Relaxed surfaces of Ge (Fd-3m)

Miller indices refer to the conventional cell with roughly a = 5.7 Å. A slab's termination, or an adsorbate's site, needn't be the most stable one. Unless it was free, the lattice is the bulk crystal's, which may come from another functional.

A (511) slab (Ge28), relaxed in r2SCAN+rVV10:
28
Lattice="3.9975 0 0 -1.9988 10.3859 0 0 0 29.4038" pbc="T T F"
Ge 2.998 3.679 7.711
Ge 3.001 1.22 7.897
Ge -0.996 10.24 8.425
Ge -0.999 7.775 8.825
Ge 1 3.608 9.328
Ge 0.998 7.608 10.333
Ge 1.001 1.419 10.428
Ge 1.001 5.282 11.134
Ge 2.999 0.938 11.741
Ge 0.999 8.991 12.39
Ge 3 4.828 12.522
Ge 2.998 2.588 13.536
Ge -1 8.612 13.766
Ge -0.999 6.283 14.499
Ge 0.999 2.18 14.905
Ge -0.998 10.236 15.638
Ge 0.999 5.875 15.867
Ge 0.998 3.635 16.882
Ge 1 9.858 17.014
Ge 0.998 7.525 17.663
Ge 2.996 3.18 18.27
Ge -1.001 7.043 18.975
Ge 3 0.854 19.071
Ge 2.998 4.855 20.075
Ge 0.999 0.687 20.579
Ge -1.003 8.609 20.979
Ge 0.996 7.243 21.506
Ge 0.999 4.784 21.693

A (511) slab (Ge28), relaxed in r2SCAN+rVV10:
28
Lattice="3.9975 0 0 -1.9988 10.3859 0 0 0 29.4038" pbc="T T F"
Ge 2.998 3.65 7.793
Ge 2.997 1.187 7.912
Ge -1 10.231 8.402
Ge -1 7.788 8.886
Ge 0.999 3.61 9.329
Ge 0.999 7.586 10.349
Ge 0.999 1.415 10.423
Ge 0.999 5.263 11.151
Ge 2.998 0.933 11.733
Ge 1 8.989 12.396
Ge 2.998 4.826 12.531
Ge 2.998 2.58 13.534
Ge -0.999 8.613 13.766
Ge -0.999 6.284 14.504
Ge 0.999 2.178 14.9
Ge -0.999 10.235 15.637
Ge 1 5.883 15.87
Ge 1 3.637 16.872
Ge 0.999 9.86 17.008
Ge 1 7.529 17.671
Ge 2.998 3.199 18.253
Ge -0.999 7.048 18.981
Ge 2.999 0.877 19.055
Ge 2.999 4.853 20.075
Ge 1 0.675 20.518
Ge -0.998 8.617 21.001
Ge 1 7.275 21.492
Ge 1 4.813 21.611

A (210) slab (Ge24), relaxed in r2SCAN+rVV10:
24
Lattice="5.6533 0 0 -2.8267 6.3206 0 0 0 28.4374" pbc="T T F"
Ge 3.068 0.913 6.908
Ge -0.2 4.981 7.863
Ge 0.96 2.626 8.053
Ge 4.864 0.951 8.772
Ge -2.14 5.327 9.406
Ge 2.108 3.428 10.099
Ge 3.566 1.568 10.767
Ge -0.724 6.01 11.348
Ge 0.701 4.112 11.985
Ge -0.696 2.216 12.659
Ge 0.706 0.313 13.273
Ge 2.116 4.737 13.891
Ge 3.538 2.848 14.546
Ge 2.121 0.951 15.165
Ge 0.696 5.369 15.779
Ge -0.701 3.473 16.452
Ge 0.724 1.574 17.089
Ge 2.087 6.017 17.671
Ge 3.545 4.157 18.339
Ge 2.14 2.258 19.031
Ge 3.616 0.313 19.666
Ge -0.96 4.959 20.385
Ge 0.2 2.604 20.575
Ge 5.412 0.351 21.53

A (100) slab (Ge32), relaxed in r2SCAN+rVV10 with the first 8 atoms held:
32
Lattice="3.9975 0 0 0 7.995 0 0 0 35.1" pbc="T T F"
Ge 1.999 2.998 15.43
Ge 1.999 6.996 15.43
Ge 0 2.998 16.843
Ge 0 6.996 16.843
Ge 0 0.999 18.257
Ge 0 4.997 18.257
Ge 1.999 0.999 19.67
Ge 1.999 4.997 19.67
Ge 0 1.442 6.746
Ge 0 3.79 7.51
Ge 1.999 1.098 8.25
Ge 1.999 4.915 8.324
Ge 1.999 7.032 9.637
Ge 1.999 2.914 9.909
Ge 0 6.989 11.092
Ge 0 3.007 11.287
Ge 0 0.959 12.602
Ge 0 5.043 12.608
Ge 1.999 0.981 14.016
Ge 1.999 5.014 14.018
Ge 1.999 3.017 21.084
Ge 1.999 6.979 21.082
Ge 0 3.038 22.498
Ge 0 6.949 22.492
Ge 0 0.99 23.813
Ge 0 5.004 24.008
Ge 1.999 1.084 25.191
Ge 1.999 4.96 25.463
Ge 1.999 7.077 26.776
Ge 1.999 2.9 26.85
Ge 0 0.208 27.59
Ge 0 2.555 28.354
